Relaxed structures: Fd-3m YIr2(100) on I4/mmm Ba4As2O(001)

1 cell of YIr2(100) on 1 of Ba4As2O(001), with [01-1] along [010]; the film is strained by −3.3% and −3.3% in the plane and +4.0% along its normal. The learned potential PET-MAD placed the film on the substrate, for up to three pairs of terminations. DFT then relaxed up to 6 Å on each side of the interface, with the rest of the substrate held and the rest of the film rigid, and the same atoms of each slab alone.

The interface (6 As, 12 Ba, 14 Ir, 3 O and 7 Y atoms), relaxed in r2SCAN+rVV10:
42
Lattice="5.1361 0 0 0 5.1361 0 0 0 51.2" pbc="T T F"
Ba 0.001 0.014 6.871
As 2.565 2.566 7.604
O 0.003 0.004 9.435
Ba 2.565 0.003 9.847
Ba 5.133 2.574 9.851
As 2.568 2.568 12.341
Ba 0 0 13.019
Ba 2.568 2.568 15.601
As 0 0 16.279
Ba 2.568 0 18.621
Ba 0 2.568 18.621
O 2.568 2.568 18.621
As 0 0 20.962
Ba 2.568 2.568 21.64
Ba 0 0 24.222
As 2.568 2.568 24.901
Ba 2.568 5.135 27.045
O 0.001 5.133 27.067
Ba 0 2.565 27.381
As 2.568 2.568 29.563
Ba 0.002 5.127 30.131
Ir 1.285 2.556 31.774
Ir 3.854 2.556 31.773
Y 2.57 5.123 32.718
Ir 0.001 1.26 33.653
Ir 0.001 3.849 33.654
Y 2.569 2.554 34.615
Ir 1.291 5.122 35.615
Ir 3.848 5.122 35.616
Y 0.002 2.554 36.574
Ir 2.569 1.27 37.568
Ir 2.569 3.838 37.567
Y 0.002 5.122 38.546
Ir 1.281 2.553 39.538
Ir 3.859 2.556 39.534
Y 2.57 5.121 40.441
Ir 0.003 1.259 41.504
Ir 0.006 3.841 41.512
Y 2.573 2.553 42.313
Ir 1.352 5.124 43.423
Ir 3.794 5.118 43.427
Y 0.001 2.55 44.31

The strained slab of Fd-3m YIr2(100) alone (14 Ir and 7 Y atoms), relaxed in r2SCAN+rVV10:
21
Lattice="5.1361 0 0 0 5.1361 0 0 0 25.6" pbc="T T F"
Ir 1.295 2.55 6.574
Ir 3.837 2.55 6.575
Y 2.567 5.118 7.173
Ir 5.135 1.252 8.434
Ir 5.135 3.846 8.435
Y 2.567 2.55 9.285
Ir 1.32 5.119 10.303
Ir 3.814 5.118 10.304
Y 5.135 2.55 11.277
Ir 2.566 1.266 12.302
Ir 2.566 3.834 12.301
Y 5.135 5.118 13.28
Ir 1.278 2.549 14.272
Ir 3.856 2.552 14.268
Y 2.567 5.117 15.175
Ir 0 1.255 16.238
Ir 0.003 3.837 16.245
Y 2.57 2.549 17.047
Ir 1.349 5.12 18.157
Ir 3.791 5.114 18.161
Y 5.134 2.546 19.044

The interface (6 As, 12 Ba, 14 Ir, 3 O and 7 Y atoms), relaxed in r2SCAN+rVV10:
42
Lattice="5.1361 0 0 0 5.1361 0 0 0 51.84" pbc="T T F"
Ba 0.001 0.014 6.816
As 2.565 2.566 7.548
O 0.003 0.004 9.38
Ba 2.565 0.003 9.791
Ba 5.133 2.574 9.795
As 2.568 2.568 12.285
Ba 0 0 12.964
Ba 2.568 2.568 15.546
As 0 0 16.224
Ba 2.568 0 18.565
Ba 0 2.568 18.565
O 2.568 2.568 18.565
As 0 0 20.907
Ba 2.568 2.568 21.585
Ba 0 0 24.167
As 2.568 2.568 24.845
O 0.001 5.134 26.921
Ba 2.568 5.135 27.141
Ba 5.136 2.566 27.166
As 2.568 2.564 29.512
Ba 0.002 5.129 30.326
Y 2.569 2.56 32.345
Ir 1.228 5.128 33.436
Ir 3.91 5.127 33.437
Y 0.001 2.559 34.494
Ir 2.569 1.276 35.31
Ir 2.569 3.842 35.309
Y 0.001 5.126 36.392
Ir 1.294 2.559 37.316
Ir 3.844 2.559 37.315
Y 2.569 5.126 38.289
Ir 0.001 1.274 39.265
Ir 0.001 3.842 39.266
Y 2.573 2.557 40.261
Ir 1.27 5.126 41.234
Ir 3.88 5.125 41.246
Y 0.008 2.557 42.261
Ir 2.573 3.854 43.137
Ir 2.57 1.246 43.153
Y 0.01 5.125 44.389
Ir 1.283 2.555 45.019
Ir 3.881 2.557 44.998

The strained slab of Fd-3m YIr2(100) alone (14 Ir and 7 Y atoms), relaxed in r2SCAN+rVV10:
21
Lattice="5.1361 0 0 0 5.1361 0 0 0 25.6" pbc="T T F"
Y 2.568 2.547 6.537
Ir 1.232 5.119 7.451
Ir 3.904 5.118 7.453
Y 0 2.549 8.548
Ir 2.567 1.259 9.343
Ir 2.567 3.836 9.339
Y 5.135 5.117 10.409
Ir 1.288 2.55 11.337
Ir 3.847 2.55 11.336
Y 2.567 5.118 12.316
Ir 5.135 1.266 13.292
Ir 5.135 3.834 13.293
Y 2.571 2.549 14.288
Ir 1.268 5.118 15.261
Ir 3.877 5.117 15.273
Y 0.006 2.548 16.288
Ir 2.567 1.238 17.18
Ir 2.57 3.846 17.164
Y 0.008 5.117 18.416
Ir 1.28 2.547 19.046
Ir 3.878 2.549 19.025

The interface (6 As, 12 Ba, 14 Ir, 3 O and 7 Y atoms), relaxed in r2SCAN+rVV10:
42
Lattice="5.1361 0 0 0 5.1361 0 0 0 51.2" pbc="T T F"
Ba 0.001 0.014 6.643
As 2.565 2.566 7.376
O 0.003 0.004 9.207
Ba 2.565 0.003 9.619
Ba 5.133 2.574 9.623
As 2.568 2.568 12.113
Ba 0 0 12.792
Ba 2.568 2.568 15.373
As 0 0 16.052
Ba 2.568 0 18.393
Ba 0 2.568 18.393
O 2.568 2.568 18.393
As 0 0 20.734
Ba 2.568 2.568 21.413
Ba 0 0 23.994
As 2.568 2.568 24.673
O 5.111 0.007 26.788
Ba 2.552 5.131 26.87
Ba 0.017 2.576 27.091
As 2.548 2.509 29.354
Ba 4.999 0.101 29.911
Ir 3.762 3.224 31.466
Y 1.3 2.267 32.17
Ir 0.003 4.776 33.231
Ir 2.617 4.79 33.226
Y 3.889 2.184 34.176
Ir 1.326 0.999 35.124
Ir 1.328 3.557 35.135
Y 3.894 4.819 36.129
Ir 0.03 2.288 37.089
Ir 2.606 2.277 37.097
Y 1.325 4.846 38.075
Ir 3.893 0.994 39.051
Ir 3.893 3.562 39.052
Y 1.306 2.276 40.023
Ir 0.051 4.844 41.006
Ir 2.64 4.84 41.056
Y 3.813 2.273 41.978
Ir 1.267 1.004 42.917
Ir 1.264 3.536 42.907
Y 3.74 4.84 44.026
Ir 4.874 2.267 44.552

The strained slab of Fd-3m YIr2(100) alone (14 Ir and 7 Y atoms), relaxed in r2SCAN+rVV10:
21
Lattice="5.1361 0 0 0 5.1361 0 0 0 26.88" pbc="T T F"
Ir 3.871 3.292 6.984
Y 1.3 2.115 7.477
Ir 0.001 4.803 8.621
Ir 2.602 4.803 8.618
Y 3.868 2.193 9.513
Ir 1.298 1.018 10.486
Ir 1.302 3.547 10.48
Y 3.869 4.823 11.477
Ir 0.015 2.284 12.466
Ir 2.588 2.284 12.472
Y 1.306 4.85 13.442
Ir 3.874 0.999 14.418
Ir 3.874 3.566 14.419
Y 1.287 2.281 15.39
Ir 0.032 4.848 16.372
Ir 2.621 4.844 16.423
Y 3.794 2.277 17.345
Ir 1.248 1.008 18.283
Ir 1.246 3.54 18.273
Y 3.721 4.844 19.392
Ir 4.855 2.272 19.919
